Relaxed point defects in InAsS3 (Cmc21)

Each is one defect in a periodic cell, named by the atoms that it adds and removes. Nearby atoms may have rearranged, and its site needn't be the most stable one. Unless it was free, the lattice is the bulk crystal's, which may come from another functional.

Hf in place of one As atom (As9HfIn10S30, charge +1), loosely relaxed in r2SCAN+rVV10:
50
Lattice="7.3838 0 -6.3135 5.5379 9.3565 0 5.5379 -9.3565 6.3135" pbc="T T T"
S 9.141 4.721 -5.401
S 9.243 -1.586 -4.298
S 11.086 7.762 -4.274
S 11.077 1.51 -4.182
S 7.392 1.461 -4.142
As 12.801 2.737 -3.151
In 12.95 6.308 -3.168
As 9.134 2.717 -3.14
As 5.469 2.752 -3.139
In 9.281 6.3 -3.115
S 9.275 -4.671 -2.225
S 7.438 4.69 -2.199
S 11.14 4.673 -2.205
S 5.523 1.631 -1.144
S 9.191 1.62 -1.131
S 12.877 1.616 -1.135
S 16.538 1.581 -1.124
S 11.074 -1.566 -1.033
S 14.803 -1.576 -1.042
S 3.725 -1.488 -0.977
S 7.397 -1.477 -1.007
In 12.897 -6.473 -0.007
In 9.193 -6.267 -0.048
Hf 12.953 -2.926 -0.009
As 5.59 -2.713 0.01
As 9.236 -2.698 -0.02
As 16.701 -2.696 0.001
In 11.05 3.049 0.017
In 3.679 3.077 -0.013
In 7.369 3.082 0.015
As 7.438 6.655 0.007
S 11.157 -4.613 0.901
S 5.519 4.665 0.949
S 7.377 -4.706 0.965
S 9.233 4.679 0.956
S 5.569 -1.598 2.028
S 9.269 -1.59 2.003
S 9.209 -7.82 2.146
S 12.947 -1.663 2.093
S 7.435 1.499 2.15
S 11.126 1.478 2.147
As 7.346 -6.664 3.149
In 3.707 -3.055 3.108
In 7.443 -3.058 3.101
In 11.102 -3.027 3.203
As 9.126 2.715 3.151
S 9.293 -4.656 4.103
S 5.575 -4.552 4.233
S 7.412 -7.786 5.191
S 11.072 -1.458 5.344

Hf in place of one As atom (As9HfIn10S30, charge -1), loosely relaxed in r2SCAN+rVV10:
50
Lattice="7.3838 0 -6.3135 5.5379 9.3565 0 5.5379 -9.3565 6.3135" pbc="T T T"
S 9.481 4.846 -5.35
S 9.227 -1.566 -4.276
S 11.059 7.779 -4.29
S 11.107 1.499 -4.207
S 7.448 1.301 -4.008
As 5.491 2.693 -3.198
As 12.803 2.758 -3.179
As 9.129 2.662 -3.138
In 12.922 6.337 -3.133
In 9.254 6.402 -3.049
S 9.28 -4.671 -2.218
S 7.463 4.677 -2.22
S 11.125 4.69 -2.205
S 16.511 1.509 -1.167
S 5.553 1.647 -1.174
S 7.214 -1.385 -1.116
S 9.227 1.633 -1.107
S 12.829 1.594 -1.148
S 11.234 -1.73 -1.009
S 14.69 -1.736 -0.99
S 3.699 -1.408 -0.956
In 9.164 -6.366 -0.081
As 5.623 -2.605 -0.059
In 3.726 3.057 -0.064
Hf 12.942 -3.529 0.013
As 9.419 -2.754 0.013
In 11.066 3.116 0.018
In 7.385 3.15 -0.007
As 7.363 6.739 -0.015
In 12.873 -6.559 0.073
As 16.494 -2.771 0.05
S 7.423 -4.729 0.94
S 10.82 -4.478 0.926
S 5.532 4.647 0.971
S 9.24 4.633 0.988
S 12.951 -1.827 1.957
S 5.577 -1.528 1.988
S 9.315 -1.535 2.002
S 9.308 -7.869 2.111
S 7.388 1.52 2.111
S 11.112 1.49 2.168
In 3.719 -3.025 3.053
In 7.48 -2.99 3.051
As 9.121 2.697 3.148
As 7.318 -6.664 3.158
In 11.13 -2.902 3.305
S 5.643 -4.585 4.026
S 9.341 -4.654 4.083
S 7.429 -7.781 5.165
S 11.219 -1.368 5.358

Hf in place of one As atom (As9HfIn10S30, charge -3), loosely relaxed in r2SCAN+rVV10:
50
Lattice="7.3838 0 -6.3135 5.5379 9.3565 0 5.5379 -9.3565 6.3135" pbc="T T T"
S 11.353 1.494 -4.418
S 10.973 7.719 -4.248
S 9.314 -1.579 -4.122
S 7.326 0.534 -3.868
As 6.096 2.327 -3.254
As 8.582 2.334 -3.275
As 12.783 2.727 -3.278
In 12.94 6.35 -3.09
In 9.216 6.353 -3.025
S 11.074 4.734 -2.234
S 9.26 -4.593 -2.136
S 7.378 4.977 -2.036
S 12.805 1.621 -1.235
S 16.514 1.53 -1.145
S 5.652 1.688 -1.101
S 9.087 1.684 -1.087
S 11.083 -1.482 -0.984
S 14.725 -1.517 -1.026
S 7.233 -1.425 -1.013
S 3.716 -1.377 -0.908
In 9.162 -6.325 -0.064
In 3.716 3.097 -0.139
In 11.017 3.119 -0.117
Hf 12.9 -2.922 0.025
As 16.456 -2.755 0.043
As 5.59 -2.637 -0.02
As 7.371 6.751 0.016
As 9.403 -2.746 0.063
In 7.354 3.185 0.064
In 12.934 -6.655 0.215
S 7.375 -4.666 0.923
S 11.009 -4.431 0.911
S 14.825 -4.426 0.862
S 9.243 4.661 1.003
S 5.481 4.786 0.955
S 8.887 -7.912 1.917
S 5.592 -1.603 2.071
S 9.241 -1.561 2.076
S 12.906 -1.607 2.108
S 10.983 1.496 2.091
S 7.443 1.537 2.161
As 7.375 -6.731 3.019
In 3.73 -3.088 3.137
In 7.413 -3.108 3.116
As 9.17 2.678 3.171
In 11.068 -2.875 3.351
S 9.277 -4.596 4.074
S 5.547 -4.516 4.296
S 7.497 -7.8 5.081
S 11.182 -1.329 5.45

Hf in place of one As atom (As9HfIn10S30, charge -2, atomic moments summing to 0.6 μB), loosely relaxed in r2SCAN+rVV10:
50
Lattice="7.3838 0 -6.3135 5.5379 9.3565 0 5.5379 -9.3565 6.3135" pbc="T T T"
S 9.479 4.847 -5.382
S 11.045 7.764 -4.276
S 9.227 -1.575 -4.233
S 11.079 1.479 -4.213
S 7.468 1.269 -4.016
As 9.124 2.624 -3.155
As 5.53 2.689 -3.226
As 12.771 2.698 -3.208
In 12.914 6.33 -3.086
In 9.249 6.407 -2.99
S 9.247 -4.609 -2.206
S 7.431 4.723 -2.216
S 11.082 4.74 -2.188
S 16.488 1.457 -1.154
S 12.827 1.558 -1.167
S 5.575 1.658 -1.192
S 7.142 -1.35 -1.103
S 9.223 1.617 -1.106
S 11.234 -1.715 -0.981
S 14.661 -1.732 -0.963
S 3.696 -1.391 -0.894
In 9.168 -6.363 -0.137
In 3.725 3.066 -0.111
In 12.88 -6.557 0.015
Hf 12.928 -3.499 0.022
As 9.417 -2.759 0.014
As 5.604 -2.601 -0.045
In 11.09 3.093 0.021
In 7.385 3.171 -0.022
As 7.361 6.758 0.017
As 16.467 -2.774 0.067
S 7.428 -4.731 0.928
S 10.814 -4.48 0.889
S 5.514 4.625 0.971
S 9.253 4.585 0.998
S 12.967 -1.83 1.969
S 5.562 -1.549 2.033
S 9.314 -1.526 2.041
S 9.364 -7.877 2.107
S 11.372 1.406 2.079
S 7.314 1.476 2.112
As 7.39 -6.714 3.077
In 3.719 -3.07 3.084
In 7.473 -3.015 3.069
As 9.056 2.53 3.095
In 11.125 -2.855 3.345
S 5.629 -4.591 4.036
S 9.363 -4.61 4.059
S 7.472 -7.792 5.16
S 11.279 -1.322 5.376

Hf in place of one As atom (As9HfIn10S30, atomic moments summing to 0.6 μB), loosely relaxed in r2SCAN+rVV10:
50
Lattice="7.3838 0 -6.3135 5.5379 9.3565 0 5.5379 -9.3565 6.3135" pbc="T T T"
S 9.124 4.705 -5.411
S 9.249 -1.585 -4.308
S 11.075 7.769 -4.287
S 11.078 1.524 -4.171
S 7.395 1.379 -4.035
In 12.948 6.316 -3.182
As 5.491 2.731 -3.132
As 9.129 2.694 -3.112
As 12.807 2.757 -3.149
In 9.274 6.28 -3.146
S 9.278 -4.664 -2.23
S 7.433 4.685 -2.197
S 11.142 4.677 -2.214
S 11.108 -1.554 -1.053
S 14.763 -1.555 -1.06
S 9.209 1.622 -1.098
S 12.887 1.633 -1.118
S 16.543 1.565 -1.128
S 5.509 1.651 -1.11
S 3.714 -1.491 -1.005
S 7.37 -1.487 -1.016
In 9.215 -6.251 -0.044
Hf 12.944 -2.916 -0.035
As 5.569 -2.695 -0.013
As 9.267 -2.666 -0.039
As 16.65 -2.661 -0.032
In 3.662 3.115 -0.01
In 7.368 3.09 0.033
In 11.071 3.06 0.042
As 7.437 6.66 -0.01
In 12.904 -6.535 0.071
S 11.177 -4.642 0.878
S 7.393 -4.7 0.963
S 5.52 4.657 0.966
S 9.24 4.661 0.955
S 5.558 -1.584 2.004
S 9.257 -1.574 1.998
S 9.235 -7.815 2.144
S 12.938 -1.665 2.095
S 7.43 1.498 2.159
S 11.124 1.469 2.17
In 3.715 -3.06 3.099
In 7.43 -3.054 3.09
As 7.337 -6.661 3.167
In 11.093 -3.032 3.18
As 9.138 2.703 3.163
S 9.296 -4.649 4.09
S 5.579 -4.541 4.193
S 7.422 -7.792 5.189
S 11.087 -1.479 5.335

Hf in place of one As atom (As9HfIn10S30, charge +1), relaxed in HSE06:
50
Lattice="7.3838 0 -6.3135 5.5379 9.3565 0 5.5379 -9.3565 6.3135" pbc="T T T"
S 9.148 4.701 -5.412
S 9.24 -1.624 -4.309
S 11.086 7.725 -4.284
S 11.075 1.559 -4.165
S 7.391 1.508 -4.121
As 12.794 2.774 -3.154
In 12.944 6.3 -3.168
As 9.134 2.748 -3.137
As 5.469 2.782 -3.135
In 9.27 6.293 -3.123
S 9.27 -4.673 -2.236
S 7.438 4.68 -2.201
S 11.14 4.668 -2.215
S 5.524 1.662 -1.157
S 12.865 1.65 -1.151
S 16.533 1.618 -1.13
S 9.189 1.657 -1.139
S 11.053 -1.577 -1.022
S 14.82 -1.596 -1.028
S 3.723 -1.541 -0.962
S 7.399 -1.53 -0.988
In 9.176 -6.258 -0.063
In 12.901 -6.48 0.001
Hf 12.948 -2.96 -0.009
As 5.59 -2.747 0.008
As 9.245 -2.725 -0.023
As 16.689 -2.724 0.002
In 3.689 3.084 -0.015
In 7.368 3.09 0.02
In 11.05 3.056 0.024
As 7.439 6.62 0.007
S 11.151 -4.634 0.891
S 5.518 4.661 0.941
S 7.38 -4.706 0.957
S 9.231 4.676 0.959
S 5.571 -1.643 2.014
S 9.271 -1.624 1.986
S 12.953 -1.68 2.094
S 9.202 -7.773 2.158
S 7.445 1.546 2.165
S 11.131 1.521 2.167
As 7.356 -6.641 3.143
In 3.703 -3.055 3.119
In 7.454 -3.06 3.111
In 11.115 -3.024 3.2
As 9.125 2.748 3.156
S 9.312 -4.653 4.095
S 5.574 -4.544 4.225
S 7.417 -7.751 5.179
S 11.071 -1.51 5.366

Hf in place of one As atom (As9HfIn10S30, atomic moments summing to 0.6 μB), relaxed in HSE06:
50
Lattice="7.3838 0 -6.3135 5.5379 9.3565 0 5.5379 -9.3565 6.3135" pbc="T T T"
S 9.12 4.671 -5.425
S 9.244 -1.615 -4.321
S 11.076 7.747 -4.295
S 11.08 1.564 -4.151
S 7.394 1.419 -4.012
In 9.26 6.272 -3.167
In 12.937 6.31 -3.189
As 9.132 2.72 -3.108
As 5.482 2.753 -3.121
As 12.8 2.791 -3.146
S 9.269 -4.659 -2.249
S 7.436 4.67 -2.195
S 11.136 4.671 -2.23
S 16.541 1.599 -1.13
S 5.505 1.674 -1.117
S 9.207 1.656 -1.104
S 12.881 1.667 -1.128
S 11.076 -1.558 -1.048
S 14.792 -1.577 -1.047
S 3.713 -1.544 -0.992
S 7.362 -1.528 -1.002
In 9.207 -6.235 -0.054
Hf 12.936 -2.946 -0.052
As 5.574 -2.728 -0.014
As 9.27 -2.68 -0.041
As 16.651 -2.676 -0.027
In 3.665 3.125 -0.008
In 7.367 3.093 0.044
As 7.436 6.626 -0.008
In 12.901 -6.546 0.091
In 11.073 3.067 0.051
S 11.175 -4.68 0.871
S 7.396 -4.712 0.961
S 5.52 4.643 0.962
S 9.237 4.649 0.961
S 5.561 -1.615 1.985
S 9.262 -1.598 1.98
S 12.943 -1.686 2.087
S 9.22 -7.778 2.166
S 7.445 1.542 2.182
S 11.131 1.516 2.194
In 3.714 -3.056 3.102
In 7.442 -3.049 3.089
As 7.351 -6.635 3.163
In 11.11 -3.032 3.171
As 9.138 2.742 3.17
S 9.314 -4.645 4.077
S 5.584 -4.537 4.169
S 7.417 -7.761 5.185
S 11.093 -1.519 5.358

Hf in place of one As atom (As9HfIn10S30, charge -1), loosely relaxed in HSE06:
50
Lattice="7.3838 0 -6.3135 5.5379 9.3565 0 5.5379 -9.3565 6.3135" pbc="T T T"
S 9.508 4.86 -5.391
S 9.222 -1.599 -4.269
S 11.028 7.726 -4.305
S 11.111 1.536 -4.189
S 7.438 1.333 -4
As 5.491 2.733 -3.204
As 12.797 2.789 -3.179
As 9.12 2.683 -3.147
In 12.916 6.334 -3.113
In 9.254 6.399 -3.014
S 9.285 -4.674 -2.242
S 7.472 4.674 -2.228
S 11.119 4.668 -2.225
S 16.51 1.545 -1.158
S 12.815 1.608 -1.166
S 5.559 1.679 -1.202
S 7.123 -1.387 -1.146
S 9.22 1.682 -1.122
S 11.253 -1.771 -0.984
S 14.664 -1.781 -0.985
S 3.702 -1.446 -0.908
In 9.147 -6.377 -0.093
As 5.608 -2.625 -0.07
In 3.737 3.042 -0.071
Hf 12.936 -3.541 0.018
As 9.443 -2.787 0.035
In 11.081 3.126 0.024
In 7.374 3.168 -0.003
As 7.369 6.731 -0.005
In 12.882 -6.551 0.07
As 16.45 -2.815 0.058
S 7.435 -4.729 0.937
S 10.797 -4.478 0.883
S 5.518 4.631 0.974
S 9.245 4.606 1.001
S 12.955 -1.882 1.951
S 5.587 -1.571 1.976
S 9.333 -1.587 2.011
S 9.287 -7.817 2.135
S 7.407 1.561 2.127
S 11.125 1.543 2.181
As 7.331 -6.618 3.145
In 3.726 -3.033 3.061
In 7.48 -3.02 3.05
As 9.11 2.745 3.154
In 11.139 -2.894 3.364
S 5.645 -4.599 4.018
S 9.362 -4.661 4.056
S 7.44 -7.742 5.15
S 11.317 -1.352 5.353

Hf in place of one As atom (As9HfIn10S30, charge -2, atomic moments summing to 0.6 μB), relaxed in HSE06:
50
Lattice="7.3838 0 -6.3135 5.5379 9.3565 0 5.5379 -9.3565 6.3135" pbc="T T T"
S 9.482 4.858 -5.402
S 11.014 7.735 -4.269
S 9.221 -1.61 -4.215
S 11.041 1.545 -4.209
S 7.455 1.325 -3.995
As 5.609 2.735 -3.233
As 12.789 2.757 -3.211
As 9.167 2.691 -3.143
In 12.888 6.333 -3.058
In 9.237 6.41 -2.959
S 9.209 -4.62 -2.213
S 7.434 4.722 -2.197
S 11.054 4.734 -2.185
S 12.829 1.607 -1.212
S 5.594 1.708 -1.209
S 7.088 -1.372 -1.094
S 16.449 1.46 -1.146
S 9.238 1.67 -1.117
S 11.237 -1.761 -0.985
S 14.643 -1.771 -0.963
S 3.693 -1.425 -0.858
In 9.154 -6.346 -0.139
In 3.735 3.091 -0.136
In 12.888 -6.572 -0.03
Hf 12.913 -3.536 -0.001
As 9.428 -2.776 0.041
As 5.58 -2.626 -0.022
In 7.382 3.205 -0.019
As 7.36 6.75 0.044
As 16.424 -2.794 0.09
In 11.104 3.085 0.068
S 7.437 -4.71 0.913
S 10.793 -4.475 0.871
S 5.501 4.638 0.956
S 9.253 4.563 1.006
S 12.961 -1.894 1.969
S 5.548 -1.601 2.04
S 9.319 -1.556 2.043
S 11.555 1.382 1.984
S 9.393 -7.823 2.121
S 7.186 1.501 2.117
As 7.472 -6.694 3.043
In 3.702 -3.129 3.09
In 7.475 -3.038 3.069
As 9.019 2.442 3.098
In 11.131 -2.84 3.393
S 5.635 -4.618 4.021
S 9.38 -4.595 4.047
S 7.501 -7.764 5.122
S 11.326 -1.322 5.392

Hf in place of one As atom (As9HfIn10S30, charge -3), relaxed in HSE06:
50
Lattice="7.3838 0 -6.3135 5.5379 9.3565 0 5.5379 -9.3565 6.3135" pbc="T T T"
S 9.313 4.941 -5.448
S 11.413 1.52 -4.463
S 10.951 7.704 -4.245
S 9.299 -1.621 -4.109
S 7.351 0.539 -3.859
As 6.147 2.342 -3.262
As 12.808 2.76 -3.294
As 8.621 2.303 -3.241
In 12.915 6.342 -3.049
In 9.201 6.4 -2.968
S 11.047 4.726 -2.264
S 9.253 -4.586 -2.141
S 7.373 4.977 -2.059
S 12.776 1.641 -1.268
S 16.5 1.532 -1.177
S 5.684 1.716 -1.134
S 9.078 1.71 -1.075
S 14.695 -1.56 -1.011
S 11.094 -1.534 -0.968
S 7.146 -1.422 -1.036
S 3.714 -1.393 -0.848
In 3.751 3.095 -0.178
In 9.134 -6.354 -0.102
In 11.021 3.169 -0.143
Hf 12.888 -2.973 0.036
As 5.568 -2.636 -0.024
As 7.356 6.744 0.045
As 9.455 -2.794 0.102
As 16.356 -2.788 0.085
In 7.344 3.226 0.071
In 12.947 -6.713 0.184
S 7.381 -4.682 0.899
S 10.961 -4.411 0.904
S 5.475 4.784 0.946
S 9.246 4.638 1.005
S 8.866 -7.886 1.903
S 5.6 -1.636 2.069
S 9.263 -1.594 2.087
S 12.902 -1.646 2.1
S 10.977 1.546 2.111
S 7.442 1.59 2.166
As 7.375 -6.693 3.007
In 3.73 -3.109 3.13
In 7.419 -3.131 3.095
As 9.188 2.71 3.165
In 11.071 -2.829 3.442
S 9.28 -4.579 4.066
S 5.551 -4.522 4.286
S 7.533 -7.78 5.039
S 11.261 -1.307 5.485

One interstitial H atom (As10HIn10S30, charge +1), loosely relaxed in r2SCAN+rVV10:
51
Lattice="7.3838 0 -6.3135 5.5379 9.3565 0 5.5379 -9.3565 6.3135" pbc="T T T"
S 9.186 4.647 -5.358
H 8.283 0.383 -4.564
S 11.093 7.744 -4.372
S 9.243 -1.643 -4.327
S 7.512 1.487 -4.172
S 11.094 1.478 -4.094
In 9.247 6.303 -3.201
In 12.943 6.28 -3.19
As 9.277 2.743 -3.101
As 12.871 2.732 -3.117
S 9.275 -4.659 -2.204
S 7.435 4.713 -2.223
S 11.106 4.703 -2.202
S 3.685 -1.494 -1.051
S 14.774 -1.507 -1.076
S 5.404 1.634 -1.097
S 9.209 1.612 -1.09
S 12.889 1.62 -1.096
S 16.556 1.616 -1.105
S 7.37 -1.488 -1.048
S 11.08 -1.497 -1.04
As 16.669 -2.727 -0.052
As 7.429 6.593 -0.072
In 9.186 -6.298 0.022
In 12.871 -6.267 -0.032
As 5.557 -2.697 -0.043
As 9.268 -2.724 -0.043
As 12.97 -2.696 -0.05
In 7.326 3.065 -0.039
In 11.04 3.083 0.024
In 3.615 3.043 0.095
S 7.357 -4.675 0.944
S 11.039 -4.687 0.931
S 5.507 4.668 0.947
S 9.183 4.678 0.943
S 5.52 -1.574 1.985
S 9.242 -1.626 2.007
S 12.947 -1.577 1.971
S 9.144 -7.853 2.204
S 7.364 1.498 2.154
S 11.032 1.482 2.158
In 3.727 -3.07 3.124
In 11.132 -3.055 3.097
In 7.366 -3.038 3.066
As 7.181 -6.641 3.173
As 9.1 2.73 3.17
As 10.682 -6.538 3.261
S 9.318 -4.777 4.096
S 5.601 -4.664 4.095
S 7.304 -7.741 5.196
S 11.071 -1.512 5.261

One interstitial H atom (As10HIn10S30, charge -1), loosely relaxed in r2SCAN+rVV10:
51
Lattice="7.3838 0 -6.3135 5.5379 9.3565 0 5.5379 -9.3565 6.3135" pbc="T T T"
S 9.215 4.723 -5.378
S 9.259 -1.589 -4.284
S 11.105 7.834 -4.318
S 7.412 1.581 -4.191
S 10.975 1.561 -4.206
As 12.789 2.744 -3.237
As 5.497 2.822 -3.21
As 9.147 2.813 -3.164
In 12.939 6.333 -3.176
In 9.264 6.388 -3.189
S 9.245 -4.63 -2.228
S 7.425 4.818 -2.22
S 11.078 4.81 -2.207
S 5.509 1.702 -1.191
S 12.884 1.659 -1.2
S 11.089 -1.498 -1.083
S 14.773 -1.43 -1.055
S 9.205 1.676 -1.114
S 3.703 -1.417 -1.002
S 7.385 -1.445 -1.029
S 16.571 1.574 -0.921
In 9.198 -6.224 -0.08
In 12.908 -6.211 -0.077
As 9.29 -2.744 -0.099
As 12.973 -2.684 -0.067
In 3.66 3.145 -0.056
As 5.577 -2.662 -0.034
As 16.675 -2.634 -0.041
In 7.338 3.129 -0.01
In 11.077 3.127 -0.023
As 7.439 6.691 -0.015
S 7.388 -4.616 0.911
S 11.061 -4.601 0.895
S 9.204 4.683 0.916
S 5.504 4.756 0.913
S 9.267 -1.574 1.944
S 5.514 -1.61 2.031
S 12.963 -1.548 1.965
S 6.954 1.436 1.97
S 11.479 1.489 1.98
S 9.329 -7.77 2.113
H 9.217 0.409 2.928
As 7.392 -6.569 3.096
In 3.722 -3.173 3.102
In 7.426 -3.002 3.118
In 11.12 -2.97 3.108
As 9.119 1.948 3.118
S 5.62 -4.643 4.069
S 9.306 -4.545 4.092
S 7.38 -7.687 5.149
S 11.087 -1.412 5.283

One interstitial H atom (As10HIn10S30, atomic moments summing to 0.6 μB), loosely relaxed in r2SCAN+rVV10:
51
Lattice="7.3838 0 -6.3135 5.5379 9.3565 0 5.5379 -9.3565 6.3135" pbc="T T T"
S 9.189 4.654 -5.355
H 8.633 0.557 -4.927
S 9.256 -1.682 -4.283
S 7.665 1.342 -4.332
S 11.067 7.771 -4.254
S 11.097 1.502 -4.123
As 9.293 2.698 -3.158
In 9.222 6.307 -3.175
In 12.906 6.293 -3.182
As 5.252 2.602 -3.129
As 12.885 2.754 -3.127
S 9.238 -4.673 -2.198
S 7.396 4.707 -2.211
S 11.085 4.687 -2.2
S 5.41 1.574 -1.074
S 9.209 1.59 -1.117
S 12.891 1.617 -1.108
S 16.564 1.624 -1.103
S 3.65 -1.517 -1.002
S 7.363 -1.496 -1.022
S 11.063 -1.485 -1.004
S 14.735 -1.44 -0.977
In 12.882 -6.242 -0.054
In 7.317 3.053 -0.075
In 9.177 -6.282 0.02
As 5.589 -2.719 -0.014
As 9.262 -2.714 0
As 12.937 -2.68 -0.005
As 16.628 -2.703 -0.023
In 3.632 3.098 -0.016
In 11.031 3.075 0.003
As 7.421 6.569 -0.046
S 9.164 4.647 0.939
S 5.498 4.661 0.948
S 7.335 -4.674 0.955
S 11.023 -4.706 0.965
S 5.53 -1.589 2.006
S 9.232 -1.589 2.01
S 12.889 -1.595 2.033
S 11.039 1.486 2.142
S 9.104 -7.91 2.167
S 7.363 1.507 2.158
As 7.241 -6.665 3.13
In 3.712 -3.08 3.151
In 11.074 -3.088 3.154
In 7.376 -3.009 3.161
As 9.11 2.735 3.167
S 5.54 -4.625 4.109
S 9.196 -4.55 4.155
S 7.325 -7.735 5.159
S 11.049 -1.495 5.318

One interstitial O atom (As10In10OS30, charge -2), loosely relaxed in r2SCAN+rVV10:
51
Lattice="7.3838 0 -6.3135 5.5379 9.3565 0 5.5379 -9.3565 6.3135" pbc="T T T"
S 9.225 -1.606 -4.285
S 7.389 1.558 -4.256
S 11.103 7.84 -4.311
S 11.033 1.549 -4.215
As 9.14 2.829 -3.287
In 11.059 -3.125 -3.154
As 5.562 2.825 -3.166
In 12.907 6.298 -3.157
In 9.255 6.36 -3.201
As 12.713 2.695 -3.028
S 9.208 -4.632 -2.184
S 7.422 4.79 -2.206
S 11.035 4.85 -2.157
S 9.196 1.645 -1.417
S 16.557 1.521 -1.111
S 5.561 1.658 -1.134
S 3.704 -1.466 -0.975
S 7.399 -1.479 -1
S 11.007 -1.501 -1.046
S 14.793 -1.498 -1.047
S 12.79 1.578 -0.992
In 9.218 -6.285 -0.067
In 12.868 -6.325 -0.138
As 13.02 -2.786 -0.064
As 5.509 -2.775 -0.014
As 9.243 -2.678 -0.039
As 16.682 -2.628 -0.033
In 3.751 3.193 0.002
As 7.422 6.628 -0.004
In 7.469 2.862 0.111
In 10.948 2.835 0.249
S 11.089 -4.697 0.92
S 14.729 -4.552 0.858
S 9.218 4.777 0.877
S 7.321 -4.749 0.957
S 5.607 4.665 0.979
O 9.207 1.758 1.188
S 12.976 -1.571 1.954
S 9.231 -1.549 2.016
S 5.496 -1.648 2.069
S 9.367 -7.804 2.176
S 6.934 1.413 2.35
S 11.489 1.401 2.426
As 9.066 2.451 2.868
In 7.424 -3.082 3.075
In 11.141 -2.966 3.103
As 7.504 -6.656 3.268
S 5.599 -4.637 4.104
S 9.363 -4.548 4.115
S 7.516 -7.712 5.328
S 11.109 -1.419 5.291

One interstitial O atom (As10In10OS30), loosely relaxed in r2SCAN+rVV10:
51
Lattice="7.3838 0 -6.3135 5.5379 9.3565 0 5.5379 -9.3565 6.3135" pbc="T T T"
S 9.213 4.664 -5.382
S 9.232 -1.589 -4.442
S 11.093 7.747 -4.306
S 7.376 1.49 -4.197
S 11.131 1.468 -4.199
As 5.417 2.699 -3.176
As 9.099 2.714 -3.192
As 12.806 2.716 -3.2
In 9.29 6.247 -3.159
In 12.989 6.294 -3.224
S 11.169 4.661 -2.251
S 9.333 -4.57 -2.239
S 7.449 4.603 -2.249
O 11.106 -1.285 -2.108
S 9.199 1.589 -1.172
S 12.903 1.63 -1.154
S 3.701 -1.5 -1.084
S 7.432 -1.467 -1.069
S 5.491 1.587 -1.147
S 16.572 1.652 -1.144
S 14.752 -1.466 -0.985
S 11.083 -1.163 -0.564
As 5.654 -2.701 -0.086
As 7.402 6.659 -0.105
In 12.886 -6.26 -0.027
In 9.196 -6.242 -0.032
As 16.648 -2.717 -0.014
In 3.654 3.038 -0.006
In 7.351 3.026 -0.027
In 11.047 3.039 -0.032
As 12.968 -2.658 0.072
As 9.266 -2.65 0.066
S 7.343 -4.685 0.927
S 5.522 4.662 0.9
S 9.214 4.656 0.858
S 11.054 -4.682 0.957
S 5.604 -1.592 1.898
S 9.205 -7.862 2.109
S 9.22 -1.601 2.095
S 12.969 -1.618 2.107
S 7.431 1.488 2.125
S 11.087 1.497 2.142
In 3.739 -3.073 2.914
As 7.288 -6.635 3.144
In 11.105 -3.113 3.15
As 9.132 2.74 3.124
In 7.382 -3.06 3.167
S 9.271 -4.683 4.103
S 5.542 -4.592 4.087
S 7.323 -7.747 5.176
S 11.052 -1.495 5.248

One interstitial O atom (As10In10OS30, charge -1, atomic moments summing to 0.6 μB), loosely relaxed in r2SCAN+rVV10:
51
Lattice="7.3838 0 -6.3135 5.5379 9.3565 0 5.5379 -9.3565 6.3135" pbc="T T T"
S 9.138 4.612 -5.328
S 9.244 -1.621 -4.318
S 11.112 7.728 -4.301
S 7.398 1.448 -4.086
S 11.07 1.449 -4.128
In 9.274 6.252 -3.168
In 12.982 6.274 -3.161
In 11.131 -2.998 -3.116
As 5.299 2.716 -3.143
As 9.032 2.726 -3.114
As 12.768 2.652 -3.133
S 9.319 -4.67 -2.173
S 11.144 4.746 -2.193
S 7.441 4.619 -2.137
S 7.726 -1.404 -1.161
S 5.329 1.488 -1.116
S 9.193 1.64 -1.067
S 12.824 1.628 -1.067
S 3.582 -1.478 -1.008
S 11.171 -1.459 -0.989
S 14.744 -1.527 -1.007
S 16.49 1.585 -0.973
In 7.148 2.801 -0.054
In 12.797 -6.388 0.046
In 9.18 -6.289 0.045
As 16.695 -2.794 0.006
As 13.004 -2.749 -0.003
As 9.295 -2.636 -0.049
As 5.476 -2.524 0.035
In 3.552 3.015 0.047
In 11.043 3.134 -0.001
As 7.443 6.57 0.012
S 7.394 -4.625 0.934
S 5.43 4.606 0.943
S 9.507 5.045 0.861
S 11.063 -4.751 1.039
O 8.394 3.748 1.353
S 9.266 -1.579 2.029
S 12.963 -1.64 2.062
S 5.545 -1.494 2.059
S 11.061 1.55 2.1
S 9.173 -7.864 2.188
S 7.266 1.328 2.316
In 7.421 -3.056 3.106
In 11.108 -3.094 3.14
As 8.906 2.753 3.108
As 7.153 -6.604 3.178
S 9.284 -4.704 4.13
S 5.602 -4.632 4.143
S 7.245 -7.77 5.183
S 11.026 -1.549 5.295

One interstitial Ag atom (AgAs10In10S30, charge +1), loosely relaxed in r2SCAN+rVV10:
51
Lattice="7.3838 0 -6.3135 5.5379 9.3565 0 5.5379 -9.3565 6.3135" pbc="T T T"
S 9.2 4.623 -5.342
S 9.289 -1.572 -4.305
S 11.145 7.763 -4.331
S 7.406 1.509 -4.215
S 11.078 1.498 -4.166
As 9.07 2.804 -3.273
In 12.998 6.271 -3.222
In 9.308 6.354 -3.2
As 5.4 2.688 -3.149
As 12.67 2.764 -3.114
S 9.313 -4.627 -2.176
S 7.508 4.687 -2.23
S 11.156 4.664 -2.219
S 7.329 -1.562 -1.093
S 5.52 1.624 -1.122
S 12.801 1.587 -1.135
S 16.584 1.569 -1.132
S 9.201 1.76 -1.139
S 11.118 -1.583 -0.997
S 3.722 -1.462 -1.026
S 14.766 -1.486 -1.041
In 12.887 -6.311 -0.062
In 9.171 -6.429 -0.015
As 9.431 -2.99 -0.039
As 5.609 -2.706 -0.037
As 13.044 -2.714 -0.016
As 16.717 -2.716 -0.03
In 3.651 3.039 -0.012
In 11.054 3.121 0.039
In 7.333 3.167 0.003
As 7.489 6.692 -0.009
Ag 8.602 0.005 0.5
S 7.415 -4.724 0.945
S 11.013 -4.698 0.928
S 5.488 4.694 0.935
S 9.215 4.693 0.979
S 5.617 -1.605 1.983
S 12.96 -1.604 2.009
S 9.336 -1.775 2.065
S 7.438 1.558 2.122
S 9.249 -7.924 2.168
S 11.069 1.499 2.157
In 3.766 -3.055 3.107
As 7.297 -6.653 3.171
In 7.444 -3.099 3.151
In 11.191 -3.128 3.19
As 9.165 2.724 3.159
S 5.626 -4.681 4.094
S 9.317 -4.718 4.123
S 7.351 -7.78 5.183
S 11.102 -1.494 5.288
